Relaxed structures: amorphous Si39Al31B20Na10 oxide

A learned potential made each cell by melting and quenching, and DFT then relaxed it at 0 K.

A cell of the glass, with its volume free (Al12B8Na4O62Si15), relaxed in r2SCAN+rVV10:
101
Lattice="11.3701 0 0 0 11.3701 0 0 0 11.3701" pbc="T T T"
O 9.449 7.31 0.249
O 2.026 9.854 0.184
O 5.424 0.727 0.259
B 2.631 5.695 0.362
O 2.564 0.674 0.484
O 7.53 3.115 0.465
Al 4.025 1.618 0.594
O 2.274 6.976 0.637
B 3.959 3.785 0.945
B 2.746 10.779 0.982
O 3.52 5.044 1.203
O 7.973 5.514 1.454
Si 7.973 3.923 1.82
Si 9.012 6.734 1.754
O 4.244 2.829 1.979
O 3.534 10.444 1.98
O 7.285 10.406 2.032
O 9.448 3.487 2.264
O 10.331 6.18 2.502
O 8.286 7.876 2.579
O 6.832 3.668 2.926
Na 1.265 6.606 2.871
Al 8.47 9.503 3.023
Al 10.415 4.571 3.218
O 10.087 10.092 3.167
O 5.895 0.964 3.299
Al 5.497 2.629 3.294
Si 6.41 10.852 3.31
O 0.717 4.388 3.581
Al 3.464 10.089 3.68
O 2.777 8.501 3.834
O 5.213 9.912 4.054
B 10.644 9.83 4.369
O 7.537 10.188 4.446
O 2.708 11.36 4.554
O 0.683 1.772 4.762
O 9.54 4.595 4.785
O 5.132 3.131 4.898
Al 1.224 3.395 4.877
O 0.304 10.495 4.914
O 10.123 8.746 5.124
Si 1.298 0.37 5.228
Na 7.087 4.5 5.17
O 0.975 7.339 5.246
Si 2.573 7.759 5.238
O 3.404 6.389 5.359
O 2.822 3.448 5.459
Al 6.294 9.472 5.531
B 4.141 3.503 5.734
Si 11.046 7.821 6.079
Si 10.123 4.907 6.224
O 6.374 7.923 6.217
O 0.302 4.255 6.405
O 2.893 8.752 6.493
O 10.231 6.494 6.55
O 5.996 10.724 6.693
O 1.328 0.425 6.88
O 4.502 4.143 6.93
Al 3.54 5.597 6.896
O 3.622 0.367 7.355
O 9.203 4.225 7.361
O 0.162 8.609 7.414
B 0.969 4.625 7.644
O 1.991 5.458 7.645
O 6.933 5.434 7.69
Al 6.17 7.008 7.656
B 2.3 0.307 7.807
Si 4.983 11.073 7.842
O 4.366 6.826 7.926
Al 3.424 8.315 8.048
Si 8.141 4.734 8.475
O 4.627 9.584 8.637
O 0.414 4.12 8.779
Na 5.112 3.269 8.949
O 5.611 0.661 9.008
Si 0.423 8.477 8.988
O 2.083 0.133 9.127
O 6.567 7.795 9.163
O 7.616 3.375 9.255
O 2.1 8.262 9.288
O 11.033 7.16 9.495
O 8.822 5.722 9.551
O 11.364 9.749 9.84
Si 5.639 8.845 9.879
Si 6.335 0.267 10.432
O 7.809 0.946 10.398
Si 0.695 4.292 10.376
Si 10.007 6.353 10.442
O 6.583 10.037 10.43
Al 1.078 11.043 10.448
Si 8.228 2.524 10.522
O 9.823 2.575 10.531
O 2.097 5.036 10.657
O 4.454 8.341 10.822
B 11.007 1.972 10.915
O 0.733 2.803 11.013
Al 2.744 8.316 11.037
Na 9.353 10.411 10.951
O 11.123 0.642 11.07
O 4.035 3.173 11.098
O 10.881 5.144 11.074

A cell of the glass, with its volume free (Al12B8Na4O62Si15), relaxed in r2SCAN+rVV10:
101
Lattice="10.851 0 0 0 10.851 0 0 0 10.851" pbc="T T T"
B 8.11 10.435 0.024
O 5.027 8.288 0.084
Na 1.459 0.902 0.295
O 2.552 9.491 0.317
O 10.372 8.254 0.59
O 5.399 2.689 0.718
O 0.593 5.849 0.669
Si 4.349 1.472 0.761
O 5.021 0.036 1.046
Si 0.991 4.365 1.039
Al 4.12 9.436 1.128
O 8.64 10.321 1.244
O 6.537 5.384 1.359
Na 4.369 6.398 1.459
O 2.539 4.582 1.587
Al 6.284 3.654 1.813
O 7.816 7.733 1.776
Al 9.276 8.781 1.843
O 3.23 1.612 1.954
O 7.947 3.175 2.274
O 10.85 3.82 2.268
Si 7.533 6.266 2.32
O 8.987 5.551 2.488
Si 9.24 3.984 2.742
O 3.848 8.714 2.677
B 2.685 4.585 2.946
O 5.08 3.628 3.197
O 10.087 8.573 3.347
Al 3.689 2.189 3.503
O 2.953 5.718 3.624
O 2.332 3.481 3.654
O 6.79 6.186 3.761
O 0.308 1.741 4.152
Si 3.694 8.556 4.245
O 1.449 10.175 4.156
O 9.572 3.667 4.334
Al 0.676 3.424 4.444
Al 0.533 8.739 4.401
O 5.119 1.521 4.463
O 2.183 7.778 4.619
O 4.627 7.315 4.709
O 6.825 8.652 4.749
Al 5.668 3.186 4.807
Si 1.21 0.699 4.927
Si 6.209 7.148 4.89
O 2.724 1.484 4.979
Si 2.233 6.132 5.057
O 0.787 5.318 5.16
B 8.076 8.825 5.269
O 4.007 9.759 5.266
O 7.161 3.655 5.473
O 8.606 10.039 5.542
O 8.717 7.661 5.649
O 8.583 1.489 5.696
Si 8.655 3.094 5.662
Al 4.943 0.315 5.752
B 7.864 0.335 5.848
O 4.213 3.565 5.834
O 0.34 8.333 6.128
O 1.469 3.231 6.205
O 6.588 0.234 6.266
O 6.4 6.432 6.301
Si 2.967 2.47 6.415
O 0.904 0.419 6.478
O 2.937 5.918 6.484
O 9.613 3.66 6.795
Si 9.878 7.731 6.768
Na 2.346 9.412 6.867
Al 0.272 4.511 6.984
O 3.859 1.115 7.057
Al 3.945 4.719 7.253
O 10.071 6.187 7.408
Si 6.378 6.274 7.887
O 3.277 3.231 7.993
Al 0.301 0.453 8.108
O 9.269 8.43 8.077
O 5.243 5.21 8.25
O 7.858 5.853 8.426
O 9.532 10.779 8.413
B 9.192 6.108 8.557
O 6.049 7.699 8.598
Al 4.226 1.852 8.7
O 0.742 4.368 8.656
O 3.542 8.715 8.805
B 9.044 9.597 8.796
O 5.932 1.713 8.857
O 0.65 1.952 8.868
O 1.337 10.112 8.891
O 5.7 10.231 9.119
B 0.776 3.201 9.342
B 6.379 0.585 9.447
Si 5.09 8.763 9.378
O 1.308 7.58 9.655
Si 2.147 8.995 9.694
O 9.679 6.331 9.787
O 8.306 9.381 9.931
O 3.503 1.442 10.207
O 7.377 0.631 10.383
Na 7.5 7.302 10.461
Si 0.079 7.058 10.593
O 0.942 3.251 10.752

A cell of the glass, with its volume free (Al12B8Na4O62Si15), relaxed in r2SCAN+rVV10:
101
Lattice="11.1768 0 0 0 11.1768 0 0 0 11.1768" pbc="T T T"
O 3.61 5.085 0.094
O 10.818 8.891 0.134
Na 6.901 9.572 0.287
O 4.561 9.865 0.306
O 7.713 5.048 0.546
Al 1.168 9.862 0.508
B 5.147 2.817 0.629
O 4.314 1.77 0.671
Si 4.035 6.471 0.854
Si 10.025 7.631 0.898
Al 4.114 0.159 1.224
O 8.696 1.412 1.455
O 2.356 11.051 1.531
O 5.674 3.515 1.629
O 5.434 6.318 1.581
O 11.123 6.809 1.708
O 2.855 7.116 1.68
O 8.821 8.252 1.771
Al 6.594 5.022 1.866
O 1.035 9.245 2.293
Al 1.358 7.418 2.492
O 6.764 9.926 2.553
O 4.874 0.151 2.794
Si 8.986 1.104 3.012
Si 1.861 10.479 3.027
Al 8.332 9.323 3.065
O 9.353 10.731 3.232
B 5.78 10.427 3.33
Na 5.591 2.273 3.369
O 10.253 2.069 3.459
O 7.252 4.911 3.467
O 1.123 0.498 3.788
O 7.698 1.564 3.868
O 2.9 9.818 4.022
O 1.513 7.077 4.161
Si 0.343 1.776 4.401
O 1.346 3.054 4.569
B 7.981 4.893 4.598
O 7.984 8.588 4.636
O 5.606 10.101 4.675
O 8.774 6.007 4.991
O 10.444 8.143 4.962
O 3.898 2.864 5.177
Al 3.991 10.259 5.248
Si 0.686 7.544 5.426
Si 8.971 7.566 5.35
Al 7.576 2.162 5.508
O 8.05 3.846 5.488
B 4.587 1.819 5.732
Si 2.461 3.47 5.689
O 5.901 1.802 5.8
O 11.032 1.425 5.903
O 2.674 5.007 6.042
O 3.829 0.672 6.079
O 1.589 8.685 6.235
Na 7.254 10.18 6.225
O 8.495 0.976 6.479
O 0.413 6.429 6.56
O 3.643 9.564 6.944
Na 9.724 5.115 7.005
O 8.856 7.613 6.991
B 2.666 8.562 7.015
Si 9.929 1.399 7.064
O 2.055 2.724 7.098
Al 1.866 5.868 7.311
O 9.722 2.888 7.748
Al 3.629 0.095 7.787
O 2.882 7.401 7.8
B 9.031 8.42 8.105
O 10.538 0.419 8.232
O 5.642 8.031 8.347
O 2.053 0.101 8.419
O 7.173 2.673 8.491
O 4.929 0.734 8.644
Si 1.778 3.295 8.606
O 1.333 4.832 8.584
O 10.161 8.958 8.551
O 4.436 5.382 8.813
O 7.844 8.705 8.786
Al 4.32 7.088 8.899
B 6.84 7.761 8.906
Si 8.636 3.129 8.975
Si 0.744 0.687 9.091
O 8.766 4.73 9.277
Al 5.987 1.807 9.442
O 0.792 2.272 9.368
O 3.16 3.16 9.422
O 7.033 6.645 9.684
Si 4.135 4.307 9.952
Al 10.147 9.919 10.012
O 9.103 2.218 10.225
O 5.393 3.322 10.426
Si 8.234 5.784 10.43
O 0.41 10.994 10.437
O 4.201 7.588 10.672
O 2.405 9.109 10.726
O 8.81 10.75 10.685
O 6.766 1.076 10.824
O 9.423 6.824 10.784
B 3.695 8.948 10.997
Si 8.355 1.069 11.109

A cell of the glass, with its volume free (Al12B7Na3O60Si15), relaxed in r2SCAN+rVV10:
97
Lattice="11.2602 0 0 0 11.2602 0 0 0 11.2602" pbc="T T T"
Si 9.535 10.478 0.056
O 8.269 4.84 0.292
O 4.429 10.196 0.271
O 3.045 3.334 0.463
O 11.04 10.265 0.543
Al 0.818 8.919 0.766
Al 2.235 4.923 0.86
Si 2.395 1.865 0.955
O 8.615 10.933 1.319
Al 7.295 7.445 1.383
O 6.683 9.072 1.405
O 3.627 1.004 1.56
O 0.763 5.108 1.722
Si 4.594 11.004 1.687
O 3.583 5.37 1.854
O 6.108 0.218 1.969
O 6.05 6.465 2.142
Si 7.32 10.389 2.078
O 1.457 2.152 2.234
O 8.756 7.494 2.295
O 1.203 8.456 2.432
Si 4.605 6.2 2.669
O 3.722 7.699 2.806
O 4.151 10.033 2.924
Si 0.395 5.217 3.262
B 4.56 8.827 3.367
Si 2.131 7.725 3.455
O 7.72 10.091 3.616
Si 1.569 2.629 3.823
O 10.379 6.069 3.753
Si 9.043 6.974 3.757
O 1.773 6.14 3.912
O 0.379 3.782 3.97
O 2.92 3.506 4.068
O 5.521 8.425 4.153
O 4.662 5.82 4.318
O 7.735 6.484 4.529
O 9.566 8.423 4.679
O 1.405 1.404 4.843
O 2.496 8.458 4.839
Al 3.087 4.995 4.906
Al 6.097 6.948 4.926
Si 8.391 9.7 4.987
O 0.396 9.286 5.482
B 10.741 8.31 5.586
O 9.186 10.931 5.588
B 1.77 9.245 5.716
O 7.425 9.021 6.048
O 10.806 7.223 6.339
Al 1.016 1.554 6.548
O 2.699 5.07 6.564
O 6.033 7.226 6.64
O 0.781 3.233 6.75
O 2.387 9.939 6.652
B 6.885 8.221 7.046
O 11.041 0.558 7.202
Si 9.604 11.158 7.153
O 4.973 0.329 7.37
Si 1.576 4.362 7.548
Al 3.386 10.985 7.535
O 8.479 0.848 7.839
O 2.24 1.053 7.841
O 9.696 9.725 7.895
Si 11.151 6.947 7.958
O 0.518 5.477 8.057
O 1.037 7.992 8.44
O 7.21 8.395 8.353
Na 5.739 6.44 8.688
O 9.744 7.076 8.705
O 2.233 3.673 8.865
Al 8.897 8.554 8.944
Na 0.556 10.326 8.92
Al 5.224 0.643 9.038
Al 2.485 2.033 9.295
O 3.807 10.558 9.334
Si 8.228 1.048 9.423
O 7.273 5.06 9.545
O 3.634 7.263 9.495
O 4.271 2.019 9.649
O 6.771 0.39 9.776
O 8.275 2.617 9.784
O 4.522 5.062 10.035
B 3.567 6.01 10.025
Al 1.843 7.576 9.966
O 9.494 0.44 10.234
Na 6.438 9.281 10.378
O 8.838 9.244 10.545
Si 7.484 3.746 10.573
O 2.326 5.828 10.643
B 3.446 10.034 10.569
Al 4.558 3.448 10.674
B 7.729 5.789 10.654
O 1.834 1.318 10.802
O 2.288 9.354 10.812
O 7.376 7.041 10.945
O 0.513 7.573 11.079
O 6.151 3.194 11.253

A cell of the glass, with its volume free (Al12B8Na4O62Si15), relaxed in r2SCAN+rVV10:
101
Lattice="10.9506 0 0 0 10.9506 0 0 0 10.9506" pbc="T T T"
O 7.105 6.704 0.225
Si 1.154 5.924 0.381
O 7.577 10.157 0.365
O 2.018 4.607 0.542
O 10.076 0.552 0.619
B 3.684 2.22 0.7
O 4.924 2.754 0.724
Na 9.081 3.793 0.686
B 1.321 9.338 0.821
O 4.625 7.143 0.884
O 4.947 10.032 1.099
O 0.052 8.78 1.213
O 10.917 2.859 1.589
O 2.831 2.418 1.838
Al 1.509 3.623 1.842
Si 7.517 6.426 1.804
O 2.286 9.463 1.819
O 0.665 6.372 1.912
O 9.02 7.073 1.902
Si 10.539 1.318 1.95
O 7.389 4.827 2.177
Si 10.565 7.561 2.215
Si 3.813 9.806 2.19
Si 4.808 7.175 2.514
O 6.433 7.194 2.729
O 0.824 0.709 2.831
O 9.259 1.322 2.973
O 3.798 0.248 3.061
Al 2.374 1.323 3.124
O 3.947 6.051 3.219
O 4.311 8.604 3.166
O 5.849 2.693 3.352
Si 6.82 3.981 3.542
O 1.648 4.131 3.473
O 10.64 7.966 3.777
Al 4.901 1.414 4.017
Al 2.596 5.405 4.083
O 8.188 3.398 4.18
Si 9.001 2.035 4.385
O 3.244 2.087 4.503
O 6.223 5.076 4.542
O 5.652 0.115 4.966
O 1.712 6.601 4.958
Si 0.676 7.769 5.032
O 10.363 2.431 5.172
O 8.234 0.949 5.326
O 1.526 9.149 5.291
O 3.574 4.496 5.389
B 10.941 3.639 5.548
Na 4.295 8.986 5.583
Si 2.777 3.109 5.735
O 10.279 4.799 5.661
Al 5.119 5.318 5.82
Si 6.773 0.711 5.972
O 1.263 3.466 6.048
O 2.129 0.294 6.126
B 1.266 10.2 6.126
O 6.056 2.18 6.204
O 10.567 7.602 6.368
O 4.642 6.833 6.584
O 0.158 10.178 6.93
O 3.24 2.216 7.005
B 6.596 3.179 6.962
Al 10.028 5.854 7.006
B 2.934 0.874 7.103
O 5.832 4.351 7.136
O 7.012 10.826 7.328
Si 10.298 8.867 7.489
O 8.733 9.235 7.527
O 7.79 3.088 7.55
O 8.467 5.923 7.738
Na 9.778 2.046 8.021
Si 3.854 6.655 8.027
B 8.157 10.421 7.995
O 3.453 0.151 8.094
O 3.47 5.089 8.186
O 2.856 7.896 8.216
O 0.177 5.468 8.312
Al 8.006 4.509 8.63
Al 5.008 4.413 8.79
O 10.901 8.345 8.853
O 8.743 0.151 9.003
O 4.98 2.663 9.042
Al 4.179 1.125 9.347
O 5.085 6.447 9.256
O 9.538 3.996 9.364
B 10.482 5.008 9.4
Al 1.637 8.29 9.432
O 6.605 4.338 9.732
O 5.678 0.44 9.961
O 5.839 8.726 10.015
Al 6.19 2.659 10.447
Na 9.163 8.432 10.549
O 1.604 9.667 10.51
O 1.93 7.062 10.588
Si 5.655 7.226 10.573
O 3.139 1.44 10.694
O 10.64 5.579 10.663
Al 8.541 0.582 10.75
O 7.749 2.101 10.904
Si 6.037 10.113 10.854

A cell of the glass, with its volume free (Al12B8Na4O62Si15), relaxed in r2SCAN+rVV10:
101
Lattice="11.0184 0 0 0 11.0184 0 0 0 11.0184" pbc="T T T"
O 9.122 5.346 0.006
O 8.853 10.455 0.329
O 2.907 3.772 0.371
Si 9.761 3.992 0.454
Na 5.313 4.414 0.832
Si 8.82 8.938 0.783
O 6.361 0.06 0.919
B 3.941 7.105 0.857
Si 3.126 9.874 0.859
O 0.293 4.01 0.969
O 1.577 10.236 1.147
O 6.735 6.265 1.246
O 3.413 8.316 1.208
Si 0.718 0.585 1.396
Si 1.727 3.427 1.44
O 8.847 3.18 1.487
O 1.751 1.829 1.654
O 9.932 8.479 1.85
O 7.296 8.97 1.763
O 3.966 6.164 1.887
B 6.747 10.232 1.999
O 3.971 10.753 1.974
O 6.312 2.587 2.133
Al 5.51 1.014 2.326
O 10.526 0.736 2.453
Al 6.784 7.37 2.531
Si 7.752 3.111 2.719
O 2.233 4.141 2.788
B 4.313 6.445 3.2
O 6.416 10.73 3.184
Al 9.876 7.602 3.32
O 7.732 4.519 3.477
O 10.335 5.863 3.494
O 5.329 7.271 3.52
O 4.29 1.452 3.635
O 8.151 7.229 3.579
Si 10.009 1.573 3.743
O 8.427 1.939 3.667
Al 3.362 10.86 3.694
O 10.807 3.043 3.812
O 1.675 10.768 3.812
O 3.646 5.8 4.249
Si 2.596 4.544 4.291
Si 10.793 4.572 4.373
Al 8.303 5.757 4.579
O 10.642 8.58 4.699
O 5.919 3.172 4.915
O 10.244 0.588 5.003
Si 4.56 2.377 4.97
O 1.214 4.927 5.038
Al 0.467 10.306 4.959
O 3.236 3.317 5.125
O 4.08 10.044 5.068
O 9.562 4.609 5.47
O 9.18 7.075 5.803
B 10.303 7.861 5.918
O 7.094 5.675 5.983
Na 4.92 6.942 6.07
O 4.525 1.337 6.208
Al 6.575 3.971 6.312
Si 4.649 10.736 6.395
O 1.142 10.264 6.524
Na 8.523 0.854 6.683
O 6.131 10.174 6.753
Na 2.169 1.214 6.924
O 8.015 3.139 6.917
Si 9.318 4.104 7.064
O 10.96 7.911 7.058
Al 8.112 6.659 7.185
O 10.693 3.383 7.389
O 5.21 3.985 7.352
O 7.448 8.132 7.688
Al 0.964 9.109 7.801
O 3.761 10.623 7.762
O 8.963 5.378 7.975
Si 6.513 9.332 8.14
B 4.608 4.634 8.335
O 4.513 6.025 8.358
O 2.45 8.487 8.494
O 5.113 8.666 8.715
O 1.094 1.5 8.809
O 9.569 1.03 8.897
Al 0.459 3.126 8.886
Si 3.664 9.428 8.878
O 0.184 9.928 9.124
O 7.056 10.423 9.143
O 1.745 4.155 9.33
Si 0.033 0.438 9.437
O 4.135 3.963 9.459
B 5.156 6.447 9.549
O 6.474 6.171 9.618
B 9.034 2.018 9.709
O 9.941 3.096 10.011
B 2.881 3.981 10.021
O 7.827 1.923 10.241
O 3.57 10.148 10.348
Al 7.512 0.222 10.568
O 4.33 6.786 10.622
O 8.455 7.928 10.647
Al 7.731 6.369 10.844
O 0.022 0.853 10.997
